Relaxed crystal structures

Zr3Ni3Sb4 (I-43d), relaxed in PBEsol:
{"group": "I-43d", "cell": {"a": 9.014}, "sites": [["Zr", "12a", 0.375, 0, 0.25], ["Ni", "12b", 0.875, 0, 0.25], ["Sb", "16c", 0.0829, 0.0829, 0.0829]]}

LaSnO (P4/nmm), relaxed in r2SCAN:
{"group": "P4/nmm", "origin": 2, "cell": {"a": 4.091, "c": 8.41}, "sites": [["La", "2c", 0.25, 0.25, 0.1432], ["Sn", "2c", 0.25, 0.25, 0.5702], ["O", "2a", 0.75, 0.25, 0]]}
